Relaxed structures: Fddd TiSi2(001) on Pm-3m RbAu(110)

5 cells of TiSi2(001) on 4 of RbAu(110), with [3-10] along [001]; the film is strained by −2.0% and −3.8% in the plane and +1.5% along its normal. The learned potential PET-MAD placed the film on the substrate, for up to three pairs of terminations. DFT then relaxed up to 6 Å on each side of the interface, with the rest of the substrate held and the rest of the film rigid, and the same atoms of each slab alone.

The interface (32 Au, 32 Rb, 60 Si and 30 Ti atoms), relaxed in r2SCAN+rVV10:
154
Lattice="-8.093 0 0 -4.0465 -11.4453 0 0 0 48" pbc="T T F"
Rb -8.096 -8.575 7.171
Rb -4.05 -8.575 7.171
Rb -8.096 -2.853 7.171
Rb -4.05 -2.853 7.171
Au -10.124 -11.433 7.353
Au -6.077 -11.433 7.353
Au -6.077 -5.71 7.353
Au -2.031 -5.71 7.353
Au -10.118 -8.578 10.024
Au -6.072 -8.578 10.024
Au -6.072 -2.856 10.024
Au -2.025 -2.856 10.024
Rb -8.096 -11.442 10.104
Rb -4.05 -11.442 10.104
Rb -8.096 -5.719 10.104
Rb -4.05 -5.719 10.104
Rb -8.093 -8.584 12.909
Rb -4.046 -8.584 12.909
Au -6.07 -5.723 12.909
Au -2.023 -5.723 12.909
Rb -8.093 -2.861 12.909
Rb -4.046 -2.861 12.909
Au -6.07 0 12.909
Au -2.023 0 12.909
Au -10.116 -8.584 15.77
Au -6.07 -8.584 15.77
Rb -8.093 -5.723 15.77
Rb -4.046 -5.723 15.77
Au -6.07 -2.861 15.77
Au -2.023 -2.861 15.77
Rb -4.046 0 15.77
Rb 0 0 15.77
Rb -8.093 -8.584 18.631
Rb -4.046 -8.584 18.631
Au -6.07 -5.723 18.631
Au -2.023 -5.723 18.631
Rb -8.093 -2.861 18.631
Rb -4.046 -2.861 18.631
Au -6.07 0 18.631
Au -2.023 0 18.631
Au -10.116 -8.584 21.493
Au -6.07 -8.584 21.493
Rb -8.093 -5.723 21.493
Rb -4.046 -5.723 21.493
Au -6.07 -2.861 21.493
Au -2.023 -2.861 21.493
Rb -4.046 0 21.493
Rb 0 0 21.493
Au -10.106 -11.425 24.204
Au -10.115 -5.751 24.172
Au -2.027 -0.054 24.228
Au -6.064 -5.734 24.258
Rb -8.063 -8.596 24.368
Rb -4.067 -8.597 24.362
Rb -8.077 -2.882 24.366
Rb -4.058 -2.882 24.384
Rb -8.17 -5.745 26.935
Rb -3.952 -5.744 26.939
Rb -8.061 -0.024 26.924
Rb -4.062 -0.022 26.945
Au -10.111 -8.63 27.393
Au -2.01 -2.812 27.477
Au -6.057 -8.512 28.046
Au -6.059 -3.059 28.001
Ti -10.101 -8.153 30.034
Ti -2.014 -3.567 30.039
Ti -6.053 -10.442 30.099
Si -7.516 -8.138 30.126
Si -4.595 -8.105 30.116
Si -7.499 -3.613 30.105
Si -4.617 -3.58 30.117
Ti -6.06 -1.27 30.09
Si -0.641 -1.27 30.148
Si -11.464 -10.448 30.165
Si -8.732 -10.425 30.175
Ti -6.057 -5.86 30.158
Si -3.344 -5.869 30.195
Si -8.773 -5.845 30.193
Si -3.387 -1.294 30.155
Ti -6.053 -8.146 32.223
Ti -6.061 -3.575 32.226
Si -7.429 -10.465 32.285
Ti -10.105 -10.441 32.298
Si -4.679 -10.414 32.281
Si -3.372 -8.18 32.287
Si -8.749 -8.125 32.289
Ti -10.104 -5.86 32.331
Si -7.441 -5.883 32.298
Si -4.673 -5.838 32.299
Si -3.369 -3.597 32.283
Si -8.737 -3.541 32.281
Si -7.435 -1.309 32.278
Si -4.685 -1.256 32.281
Ti -2.009 -1.281 32.283
Si -10.753 -9.269 34.442
Ti -8.08 -9.299 34.44
Si -5.415 -9.318 34.422
Si -6.697 -6.977 34.426
Ti -4.032 -7.002 34.444
Ti -8.083 -4.719 34.443
Si -5.417 -4.746 34.426
Si -1.362 -2.453 34.435
Si -6.7 -2.405 34.422
Ti -4.034 -2.424 34.438
Si -5.411 -0.179 34.443
Ti -8.08 -0.138 34.438
Si -2.654 -0.101 34.441
Si -9.45 -7.04 34.454
Si -2.663 -4.678 34.453
Si -9.46 -9.325 36.577
Si -6.699 -9.263 36.574
Ti -4.034 -9.294 36.566
Ti -8.08 -7.005 36.566
Si -5.414 -7.035 36.577
Si -2.653 -6.974 36.574
Si -9.46 -4.747 36.577
Si -6.699 -4.685 36.574
Ti -4.034 -4.716 36.566
Si -5.414 -2.457 36.577
Ti -8.08 -2.427 36.566
Si -2.653 -2.396 36.574
Si -1.367 -0.168 36.577
Si -6.699 -0.107 36.574
Ti -4.034 -0.138 36.566
Si -11.457 -10.471 38.71
Si -8.747 -10.403 38.712
Ti -6.058 -10.439 38.726
Si -7.411 -8.182 38.71
Ti -10.104 -8.15 38.726
Si -4.7 -8.114 38.712
Ti -6.058 -5.861 38.726
Si -3.364 -5.893 38.71
Si -8.747 -5.825 38.712
Si -7.411 -3.604 38.71
Ti -2.011 -3.572 38.726
Si -4.7 -3.536 38.712
Ti -6.057 -1.283 38.726
Si -3.364 -1.315 38.71
Si -0.654 -1.247 38.712
Si -7.487 -10.446 40.834
Si -4.628 -10.425 40.832
Si -3.441 -8.157 40.834
Si -8.674 -8.136 40.832
Si -7.487 -5.867 40.834
Si -4.628 -5.847 40.832
Si -8.674 -3.558 40.832
Si -3.441 -3.579 40.834
Si -7.487 -1.289 40.834
Si -4.628 -1.269 40.832
Ti -10.104 -10.436 40.897
Ti -6.058 -8.147 40.897
Ti -10.104 -5.858 40.897
Ti -6.058 -3.569 40.897
Ti -2.011 -1.28 40.897

The strained slab of Fddd TiSi2(001) alone (60 Si and 30 Ti atoms), relaxed in r2SCAN+rVV10:
90
Lattice="-8.093 0 0 -4.0465 -11.4453 0 0 0 24" pbc="T T F"
Si -11.485 -10.461 6.619
Si -8.72 -10.426 6.619
Ti -6.056 -10.444 6.573
Ti -10.103 -8.154 6.573
Si -7.439 -8.172 6.619
Si -4.673 -8.137 6.619
Ti -6.056 -5.865 6.573
Si -3.392 -5.883 6.619
Si -8.72 -5.848 6.619
Si -7.439 -3.594 6.619
Si -4.673 -3.559 6.619
Ti -2.01 -3.576 6.573
Ti -6.056 -1.287 6.573
Si -3.392 -1.305 6.619
Si -0.627 -1.27 6.619
Si -7.437 -10.477 8.771
Ti -10.103 -10.444 8.761
Si -4.676 -10.411 8.771
Ti -6.056 -8.155 8.761
Si -3.39 -8.188 8.771
Si -8.722 -8.121 8.771
Ti -10.103 -5.866 8.761
Si -7.437 -5.899 8.771
Si -4.676 -5.832 8.771
Ti -6.056 -3.576 8.761
Si -3.39 -3.61 8.771
Si -8.722 -3.543 8.771
Si -7.437 -1.321 8.771
Si -4.676 -1.254 8.771
Ti -2.01 -1.288 8.761
Si -10.745 -9.267 10.926
Ti -8.08 -9.299 10.931
Si -5.414 -9.332 10.925
Si -9.46 -7.043 10.925
Si -6.699 -6.978 10.926
Ti -4.033 -7.01 10.931
Si -5.414 -4.754 10.925
Ti -8.08 -4.721 10.931
Si -2.652 -4.689 10.926
Si -1.367 -2.465 10.925
Si -6.699 -2.4 10.926
Ti -4.033 -2.432 10.931
Si -5.414 -0.176 10.925
Ti -8.08 -0.143 10.931
Si -2.652 -0.111 10.926
Si -9.46 -9.33 13.067
Si -6.699 -9.268 13.064
Ti -4.033 -9.3 13.055
Ti -8.08 -7.011 13.055
Si -5.413 -7.041 13.067
Si -2.652 -6.979 13.064
Si -9.46 -4.752 13.067
Si -6.699 -4.69 13.064
Ti -4.033 -4.721 13.055
Si -5.413 -2.463 13.067
Ti -8.08 -2.432 13.055
Si -2.652 -2.401 13.064
Si -1.367 -0.174 13.067
Si -6.699 -0.112 13.064
Ti -4.033 -0.143 13.055
Si -11.457 -10.477 15.2
Si -8.746 -10.408 15.202
Ti -6.057 -10.444 15.216
Ti -10.103 -8.155 15.216
Si -7.41 -8.188 15.2
Si -4.7 -8.119 15.202
Ti -6.057 -5.866 15.216
Si -3.363 -5.899 15.2
Si -8.746 -5.83 15.202
Si -7.41 -3.61 15.2
Ti -2.01 -3.577 15.216
Si -4.7 -3.541 15.202
Ti -6.057 -1.288 15.216
Si -3.363 -1.321 15.2
Si -0.653 -1.252 15.202
Si -7.487 -10.451 17.323
Si -4.627 -10.431 17.321
Si -3.44 -8.162 17.323
Si -8.673 -8.141 17.321
Si -7.487 -5.873 17.323
Si -4.627 -5.852 17.321
Si -8.673 -3.563 17.321
Si -3.44 -3.584 17.323
Si -7.487 -1.295 17.323
Si -4.627 -1.274 17.321
Ti -10.104 -10.441 17.387
Ti -6.057 -8.152 17.387
Ti -10.104 -5.863 17.387
Ti -6.057 -3.574 17.387
Ti -2.01 -1.285 17.387
